Relaxed surfaces of Ge3V4C4Ti2 (P-6m2)

Miller indices refer to the conventional cell with roughly a = 3.0 Å, c = 19.3 Å. A slab's termination, or an adsorbate's site, needn't be the most stable one. Unless it was free, the lattice is the bulk crystal's, which may come from another functional.

A (0001) slab (4 C, 3 Ge, 2 Ti and 4 V atoms), relaxed in r2SCAN:
13
Lattice="3.0221 0 0 -1.511 2.6172 0 0 0 31.6693" pbc="T T F"
Ge 0 1.745 7.081
V 0 0 9.264
C 1.511 0.872 10.261
Ti 0 1.745 11.583
C 0 0 12.862
V 1.511 0.872 13.897
Ge 0 1.745 15.835
V 1.511 0.872 17.772
C 0 0 18.807
Ti 0 1.745 20.086
C 1.511 0.872 21.408
V 0 0 22.405
Ge 0 1.745 24.588
